Relaxed structures from a DFT study of SiH2OCH(CH2N(CH3)2)(CH3) adsorbed on Cu(111)

They can include metastable forms and reference structures, such as a clean host or a free molecule. Learned potentials proposed many of the starting structures, and made any amorphous part.

A slab (C5Cu64H14NOSi), relaxed in rev-vdW-DF2 with the first 32 atoms held:
86
Lattice="10.2041 0 0 -5.102 8.837 0 0 0 25" pbc="T T F"
Cu 1.276 0.736 6
Cu 3.826 0.736 6
Cu 6.378 0.736 6
Cu 8.929 0.736 6
Cu 0 2.946 6
Cu 2.551 2.946 6
Cu 5.102 2.946 6
Cu 7.653 2.946 6
Cu -1.276 5.155 6
Cu 1.275 5.155 6
Cu 3.826 5.155 6
Cu 6.378 5.155 6
Cu -2.551 7.364 6
Cu 0 7.364 6
Cu 2.551 7.364 6
Cu 5.102 7.364 6
Cu 0 0 8.083
Cu 2.551 0 8.083
Cu 5.102 0 8.083
Cu 7.653 0 8.083
Cu -1.276 2.209 8.083
Cu 1.275 2.209 8.083
Cu 3.826 2.209 8.083
Cu 6.378 2.209 8.083
Cu -2.551 4.418 8.083
Cu 0 4.418 8.083
Cu 2.551 4.418 8.083
Cu 5.102 4.418 8.083
Cu -3.827 6.628 8.083
Cu -1.276 6.628 8.083
Cu 1.276 6.628 8.083
Cu 3.826 6.628 8.083
Cu -0.038 1.491 10.137
Cu 5.072 1.49 10.135
Cu 7.622 1.489 10.136
Cu -1.314 3.708 10.141
Cu 6.35 3.705 10.144
Cu -2.581 5.904 10.132
Cu 5.07 5.908 10.138
Cu -3.856 8.113 10.139
Cu 3.796 8.12 10.137
Cu 2.506 1.512 10.165
Cu 1.252 3.693 10.195
Cu 3.766 3.684 10.186
Cu -0.025 5.909 10.173
Cu 2.509 5.901 10.155
Cu -1.302 8.099 10.152
Cu 1.226 8.109 10.165
Cu 3.778 0.762 12.146
Cu 1.214 0.739 12.181
Cu 6.348 0.777 12.19
Cu 8.881 0.755 12.212
Cu -0.074 2.94 12.178
Cu 5.078 2.966 12.182
Cu 7.599 2.956 12.209
Cu -1.37 5.152 12.206
Cu 1.29 5.157 12.228
Cu 3.815 5.18 12.186
Cu 6.319 5.17 12.211
Cu -2.627 7.383 12.204
Cu 2.539 7.401 12.181
Cu 5.057 7.383 12.215
Cu -0.039 7.438 12.285
Cu 2.513 2.935 12.438
H -0.017 7.503 14.047
Si -0.539 5.989 14.144
O 0.897 5.111 14.428
H 3.588 0.953 14.63
H 4.665 2.376 14.729
N 2.59 2.813 14.799
H 3.641 4.624 14.758
H 1.258 1.192 14.933
C 3.732 1.933 15.11
H 0.487 2.788 15.085
H 2.8 6.892 15.148
C 1.371 2.2 15.358
C 2.884 4.136 15.401
H -1.252 6.067 15.469
C 1.706 5.082 15.613
C 2.217 6.468 15.982
H 3.824 1.786 16.207
H 1.383 7.149 16.203
H 3.346 3.989 16.401
H 1.065 4.696 16.43
H 1.438 2.113 16.463
H 2.863 6.417 16.872

A slab (C5Cu64H14NOSi), relaxed in rev-vdW-DF2 with the first 32 atoms held:
86
Lattice="10.2041 0 0 -5.102 8.837 0 0 0 25" pbc="T T F"
Cu 1.276 0.736 6
Cu 3.826 0.736 6
Cu 6.378 0.736 6
Cu 8.929 0.736 6
Cu 0 2.946 6
Cu 2.551 2.946 6
Cu 5.102 2.946 6
Cu 7.653 2.946 6
Cu -1.276 5.155 6
Cu 1.275 5.155 6
Cu 3.826 5.155 6
Cu 6.378 5.155 6
Cu -2.551 7.364 6
Cu 0 7.364 6
Cu 2.551 7.364 6
Cu 5.102 7.364 6
Cu 0 0 8.083
Cu 2.551 0 8.083
Cu 5.102 0 8.083
Cu 7.653 0 8.083
Cu -1.276 2.209 8.083
Cu 1.275 2.209 8.083
Cu 3.826 2.209 8.083
Cu 6.378 2.209 8.083
Cu -2.551 4.418 8.083
Cu 0 4.418 8.083
Cu 2.551 4.418 8.083
Cu 5.102 4.418 8.083
Cu -3.827 6.628 8.083
Cu -1.276 6.628 8.083
Cu 1.276 6.628 8.083
Cu 3.826 6.628 8.083
Cu -0.028 1.488 10.145
Cu 2.522 1.486 10.139
Cu 7.614 1.494 10.139
Cu -1.311 3.699 10.142
Cu 1.241 3.697 10.136
Cu 3.791 3.696 10.14
Cu 6.343 3.7 10.139
Cu 5.07 5.908 10.135
Cu -3.851 8.127 10.131
Cu -1.289 8.112 10.143
Cu 5.049 1.484 10.157
Cu -2.584 5.929 10.159
Cu -0.033 5.918 10.161
Cu 2.519 5.937 10.187
Cu 1.251 8.105 10.21
Cu 3.766 8.116 10.175
Cu 1.217 0.775 12.225
Cu 3.752 0.758 12.238
Cu 6.334 0.792 12.183
Cu 8.889 0.782 12.185
Cu -0.045 2.971 12.213
Cu 2.51 2.971 12.202
Cu 5.058 2.973 12.206
Cu 7.604 2.975 12.214
Cu 1.246 5.14 12.179
Cu -1.334 5.157 12.19
Cu 3.803 5.159 12.184
Cu 6.339 5.181 12.199
Cu -2.607 7.419 12.222
Cu 5.074 7.39 12.153
Cu -0.014 7.34 12.254
Cu 2.534 7.393 12.445
Si -1.656 8.505 14.308
O -0.28 7.477 14.4
H 4.731 7.577 14.642
H 1.677 5.507 14.706
H 4.137 5.893 14.738
N 2.623 7.379 14.77
H 8.33 0.55 14.923
H 6.571 0.306 15.04
H -2.772 7.79 15.034
C 3.984 6.917 15.11
H -0.641 4.924 15.188
H 3.759 0.796 15.265
C 2.444 8.732 15.33
C 1.673 6.4 15.359
C 0.238 6.861 15.588
C -0.622 5.67 15.998
H -1.653 5.99 16.2
H 4.134 6.927 16.209
H 2.053 6.081 16.353
H 0.219 7.626 16.389
H 2.53 8.72 16.436
H -0.222 5.196 16.907

A slab (C5Cu64H14NOSi), relaxed in rev-vdW-DF2 with the first 32 atoms held:
86
Lattice="10.2041 0 0 -5.102 8.837 0 0 0 25" pbc="T T F"
Cu 1.276 0.736 6
Cu 3.826 0.736 6
Cu 6.378 0.736 6
Cu 8.929 0.736 6
Cu 0 2.946 6
Cu 2.551 2.946 6
Cu 5.102 2.946 6
Cu 7.653 2.946 6
Cu -1.276 5.155 6
Cu 1.275 5.155 6
Cu 3.826 5.155 6
Cu 6.378 5.155 6
Cu -2.551 7.364 6
Cu 0 7.364 6
Cu 2.551 7.364 6
Cu 5.102 7.364 6
Cu 0 0 8.083
Cu 2.551 0 8.083
Cu 5.102 0 8.083
Cu 7.653 0 8.083
Cu -1.276 2.209 8.083
Cu 1.275 2.209 8.083
Cu 3.826 2.209 8.083
Cu 6.378 2.209 8.083
Cu -2.551 4.418 8.083
Cu 0 4.418 8.083
Cu 2.551 4.418 8.083
Cu 5.102 4.418 8.083
Cu -3.827 6.628 8.083
Cu -1.276 6.628 8.083
Cu 1.276 6.628 8.083
Cu 3.826 6.628 8.083
Cu -0.03 1.493 10.146
Cu 2.521 1.493 10.143
Cu 5.062 1.497 10.141
Cu 1.241 3.704 10.133
Cu 3.806 3.695 10.146
Cu -2.589 5.909 10.142
Cu 2.519 5.908 10.136
Cu 5.064 5.908 10.135
Cu -3.86 8.125 10.14
Cu 3.789 8.122 10.131
Cu 7.618 1.51 10.167
Cu -1.326 3.691 10.167
Cu 6.357 3.693 10.161
Cu -0.033 5.938 10.174
Cu -1.288 8.107 10.19
Cu 1.218 8.112 10.177
Cu 8.906 0.742 12.188
Cu 1.237 0.758 12.217
Cu 3.765 0.77 12.194
Cu 6.327 0.756 12.166
Cu -0.018 2.967 12.197
Cu 2.505 2.969 12.21
Cu 5.038 2.974 12.249
Cu -1.321 5.191 12.161
Cu 1.239 5.169 12.176
Cu 3.774 5.184 12.206
Cu 6.307 5.201 12.187
Cu -2.62 7.392 12.186
Cu 2.524 7.383 12.176
Cu 5.054 7.391 12.206
Cu 7.649 2.97 12.334
Cu -0.049 7.394 12.467
H 7.783 3.123 14.054
H 6.669 0.439 14.223
Si 6.177 3.188 14.248
H -1.451 5.655 14.681
H 0.849 5.409 14.816
H -2.225 7.261 14.82
N -0.104 7.287 14.778
H 1.962 6.79 14.872
H 4.176 0.352 15.04
H 6.04 4.418 15.09
C 0.996 6.416 15.235
C -1.379 6.644 15.158
C 6.283 0.631 15.26
O 5.883 1.997 15.389
C -0.079 8.614 15.447
H 8.239 1.095 16.029
H 2.712 8.217 16.21
C 7.416 0.401 16.252
H 1.014 6.345 16.341
H -1.44 6.517 16.258
H -0.261 8.473 16.535
H 7.06 0.602 17.274

A slab (C5Cu64H14NOSi), relaxed in rev-vdW-DF2 with the first 32 atoms held:
86
Lattice="10.2041 0 0 -5.102 8.837 0 0 0 25" pbc="T T F"
Cu 1.276 0.736 6
Cu 3.826 0.736 6
Cu 6.378 0.736 6
Cu 8.929 0.736 6
Cu 0 2.946 6
Cu 2.551 2.946 6
Cu 5.102 2.946 6
Cu 7.653 2.946 6
Cu -1.276 5.155 6
Cu 1.275 5.155 6
Cu 3.826 5.155 6
Cu 6.378 5.155 6
Cu -2.551 7.364 6
Cu 0 7.364 6
Cu 2.551 7.364 6
Cu 5.102 7.364 6
Cu 0 0 8.083
Cu 2.551 0 8.083
Cu 5.102 0 8.083
Cu 7.653 0 8.083
Cu -1.276 2.209 8.083
Cu 1.275 2.209 8.083
Cu 3.826 2.209 8.083
Cu 6.378 2.209 8.083
Cu -2.551 4.418 8.083
Cu 0 4.418 8.083
Cu 2.551 4.418 8.083
Cu 5.102 4.418 8.083
Cu -3.827 6.628 8.083
Cu -1.276 6.628 8.083
Cu 1.276 6.628 8.083
Cu 3.826 6.628 8.083
Cu -1.311 3.694 10.13
Cu 1.241 3.699 10.141
Cu 3.793 3.702 10.132
Cu 6.342 3.701 10.131
Cu -2.589 5.917 10.143
Cu -0.036 5.905 10.137
Cu 2.516 5.913 10.147
Cu 5.073 5.911 10.147
Cu -1.314 8.115 10.13
Cu 3.796 8.116 10.144
Cu -0.017 1.48 10.177
Cu 2.506 1.485 10.161
Cu 5.085 1.476 10.181
Cu 7.597 1.48 10.178
Cu -3.863 8.134 10.155
Cu 1.243 8.146 10.188
Cu 3.784 0.755 12.17
Cu 8.878 0.75 12.181
Cu -0.051 2.989 12.195
Cu 2.515 2.997 12.185
Cu 5.05 2.985 12.172
Cu 7.609 2.982 12.174
Cu -1.323 5.168 12.201
Cu 1.236 5.177 12.209
Cu 3.782 5.182 12.212
Cu 6.328 5.162 12.2
Cu -2.609 7.356 12.208
Cu -0.041 7.362 12.157
Cu 2.519 7.38 12.206
Cu 5.051 7.375 12.206
Cu 1.227 0.797 12.349
Cu 6.318 0.756 12.483
H -0.288 7.488 14.095
H 1.349 0.881 14.189
Si -3.039 8.318 14.255
H 8.005 2.177 14.713
H 5.816 3.005 14.675
N 6.283 0.948 14.819
H 8.343 0.432 14.897
H 4.404 1.933 14.946
C -0.489 7.849 15.143
O -1.629 8.694 15.112
C 7.678 1.251 15.209
C 5.452 2.112 15.205
H -3.936 7.583 15.21
H 1.588 7.854 15.512
H -1.583 6.042 15.606
C 0.767 8.585 15.588
H 0.15 5.954 15.992
C -0.73 6.615 16.002
H 7.756 1.386 16.306
H 5.529 2.29 16.297
H 5.771 0.032 16.658
H -0.954 6.903 17.04

A slab (C5Cu64H14NOSi), relaxed in rev-vdW-DF2 with the first 32 atoms held:
86
Lattice="10.2041 0 0 -5.102 8.837 0 0 0 25" pbc="T T F"
Cu 1.276 0.736 6
Cu 3.826 0.736 6
Cu 6.378 0.736 6
Cu 8.929 0.736 6
Cu 0 2.946 6
Cu 2.551 2.946 6
Cu 5.102 2.946 6
Cu 7.653 2.946 6
Cu -1.276 5.155 6
Cu 1.275 5.155 6
Cu 3.826 5.155 6
Cu 6.378 5.155 6
Cu -2.551 7.364 6
Cu 0 7.364 6
Cu 2.551 7.364 6
Cu 5.102 7.364 6
Cu 0 0 8.083
Cu 2.551 0 8.083
Cu 5.102 0 8.083
Cu 7.653 0 8.083
Cu -1.276 2.209 8.083
Cu 1.275 2.209 8.083
Cu 3.826 2.209 8.083
Cu 6.378 2.209 8.083
Cu -2.551 4.418 8.083
Cu 0 4.418 8.083
Cu 2.551 4.418 8.083
Cu 5.102 4.418 8.083
Cu -3.827 6.628 8.083
Cu -1.276 6.628 8.083
Cu 1.276 6.628 8.083
Cu 3.826 6.628 8.083
Cu -0.031 1.492 10.145
Cu 2.526 1.478 10.147
Cu 7.614 1.493 10.135
Cu -1.312 3.699 10.134
Cu 1.241 3.696 10.135
Cu -2.577 5.921 10.144
Cu 2.515 5.907 10.135
Cu 5.069 5.91 10.134
Cu -3.857 8.126 10.136
Cu -1.293 8.112 10.149
Cu 3.789 8.126 10.132
Cu 5.047 1.515 10.202
Cu 3.813 3.685 10.188
Cu 6.323 3.688 10.179
Cu -0.035 5.923 10.165
Cu 1.223 8.116 10.163
Cu 1.21 0.77 12.223
Cu 6.349 0.772 12.164
Cu 8.888 0.763 12.201
Cu -0.045 2.969 12.21
Cu 2.502 2.957 12.188
Cu 7.623 2.971 12.192
Cu 1.255 5.147 12.189
Cu -1.333 5.153 12.185
Cu 3.784 5.198 12.176
Cu 6.344 5.204 12.165
Cu -2.63 7.406 12.201
Cu 2.535 7.386 12.186
Cu 5.051 7.4 12.191
Cu 3.749 0.735 12.258
Cu -0.008 7.338 12.298
Cu 5.069 2.999 12.464
H -0.069 7.042 13.996
H 6.261 0.901 14.128
Si -1.143 8.238 14.203
H 4.822 5.408 14.658
N 5.068 3.311 14.848
H 3.052 3.928 14.799
H 6.52 4.86 14.758
H -2.196 7.558 15.024
H 3.283 2.183 15.104
C 5.502 4.692 15.142
C 5.972 0.94 15.214
C 3.672 3.181 15.318
O 4.692 0.348 15.384
H 7.002 2.774 15.429
C 5.976 2.41 15.598
H 1.911 7.943 15.666
H 8.024 0.564 15.818
C 7.017 0.156 15.994
H 5.495 4.88 16.236
H 3.614 3.363 16.41
H 5.76 2.505 16.684
H 6.798 0.186 17.072
